Relaxed structures: I4/mmm In(001) on I4/mcm TiSb2(101)

8 cells of In(001) on 3 of TiSb2(101), with [010] along [010]; the film is strained by +1.0% and +0.2% in the plane and −1.0% along its normal. The learned potential PET-MAD placed the film on the substrate, for up to three pairs of terminations. DFT then relaxed up to 6 Å on each side of the interface, with the rest of the substrate held and the rest of the film rigid, and the same atoms of each slab alone.

The interface (In40Sb36Ti18), relaxed in r2SCAN+rVV10:
94
Lattice="-4.0263 5.327 0 -8.5586 -10.654 0 0 0 38.4" pbc="T T F"
Sb -8.497 -5.022 7.663
Sb -6.986 0.305 7.663
Sb -1.449 0.305 7.663
Ti -11.342 -4.506 8.158
Ti -5.805 -4.506 8.158
Ti -4.295 0.821 8.158
Sb -5.949 -7.282 8.309
Sb -4.438 -1.955 8.309
Sb -2.927 3.372 8.309
Sb -8.839 -7.872 9.614
Sb -7.329 -2.545 9.614
Sb -5.818 2.782 9.614
Ti -7.278 -5.479 10.271
Ti -5.767 -0.152 10.271
Ti -0.23 -0.152 10.271
Sb -10.049 -4.726 10.668
Sb -4.512 -4.726 10.668
Sb -3.001 0.601 10.668
Sb -6.031 -7.48 11.967
Sb -4.521 -2.153 11.967
Sb -3.01 3.174 11.967
Ti -8.805 -6.669 12.384
Ti -7.294 -1.342 12.384
Ti -1.757 -1.342 12.384
Sb -8.773 -9.545 12.829
Sb -7.263 -4.218 12.829
Sb -5.752 1.109 12.829
Sb -10.353 -4.912 14.157
Sb -4.816 -4.912 14.157
Sb -3.306 0.415 14.157
Ti -10.318 -7.785 14.59
Ti -8.801 -2.457 14.577
Ti -3.271 -2.457 14.585
Sb -7.538 -6.974 15.014
Sb -6.03 -1.641 15.019
Sb -4.529 3.678 15.026
Sb -9.057 -9.743 16.348
Sb -7.532 -4.401 16.32
Sb -6.033 0.916 16.355
Ti -10.294 -3.618 16.735
Ti -4.742 -3.617 16.728
Ti -3.271 1.697 16.735
Sb -10.294 -6.532 17.283
Sb -8.744 -1.184 17.251
Sb -3.253 -1.189 17.304
Sb -7.698 -7.141 18.437
Sb -6.231 -1.875 18.507
Sb -4.73 3.465 18.501
Ti -11.818 -4.665 18.927
Ti -6.295 -4.669 18.888
Ti -4.83 0.642 18.981
Sb -2.075 1.526 19.372
Sb -9.098 -3.922 19.464
Sb -3.63 -3.927 19.498
In -9.158 -1.287 20.838
In -3.345 -1.37 20.877
In -10.266 -6.378 20.956
In -7.925 -8.206 21.32
In -6.235 -0.583 21.418
In -0.597 -0.363 21.373
In -4.122 1.848 21.623
In -6.903 -4.3 21.675
In -6.348 2.222 23.613
In -4.364 -5.37 23.692
In -9.225 -4.72 23.671
In -1.152 1.374 23.841
In -6.898 -7.201 23.879
In -3.906 -0.4 23.866
In -3.164 3.912 23.887
In -6.313 -2.564 23.97
In -9.33 -6.886 26.155
In -6.687 -4.889 26.155
In -11.343 -4.223 26.155
In -4.044 -2.891 26.155
In -8.7 -2.225 26.155
In -1.401 -0.893 26.155
In -6.057 -0.228 26.155
In -3.414 1.77 26.155
In -7 -7.225 28.489
In -4.358 -5.227 28.489
In -9.014 -4.561 28.489
In -6.371 -2.564 28.489
In -3.728 -0.566 28.489
In -1.085 1.432 28.489
In -5.741 2.098 28.489
In -3.098 4.095 28.489
In -9.328 -6.888 30.824
In -6.685 -4.89 30.824
In -11.342 -4.224 30.824
In -4.043 -2.893 30.824
In -8.699 -2.227 30.824
In -1.4 -0.895 30.824
In -6.056 -0.229 30.824
In -3.413 1.769 30.824

The strained slab of I4/mmm In(001) alone (In40), relaxed in r2SCAN+rVV10:
40
Lattice="-4.0263 5.327 0 -8.5586 -10.654 0 0 0 22.4" pbc="T T F"
In -9.35 -6.867 6.447
In -6.711 -4.866 6.443
In -11.36 -4.202 6.442
In -4.069 -2.862 6.445
In -8.721 -2.199 6.44
In -1.419 -0.873 6.446
In -6.079 -0.197 6.443
In -3.429 1.788 6.446
In -7.025 -7.194 8.807
In -4.38 -5.2 8.806
In -9.043 -4.531 8.806
In -6.398 -2.54 8.805
In -3.759 -0.536 8.81
In -1.102 1.453 8.808
In -5.768 2.131 8.807
In -3.119 4.116 8.807
In -9.359 -6.864 11.202
In -6.716 -4.866 11.202
In -11.372 -4.2 11.202
In -4.073 -2.868 11.202
In -8.729 -2.202 11.202
In -1.43 -0.871 11.202
In -6.086 -0.205 11.202
In -3.443 1.793 11.202
In -7.03 -7.202 13.536
In -4.387 -5.204 13.536
In -9.043 -4.538 13.536
In -6.4 -2.541 13.536
In -3.757 -0.543 13.536
In -1.114 1.454 13.536
In -5.77 2.12 13.536
In -3.127 4.118 13.536
In -9.357 -6.865 15.87
In -6.715 -4.867 15.87
In -11.371 -4.201 15.87
In -4.072 -2.87 15.87
In -8.728 -2.204 15.87
In -1.429 -0.872 15.87
In -6.085 -0.206 15.87
In -3.442 1.791 15.87
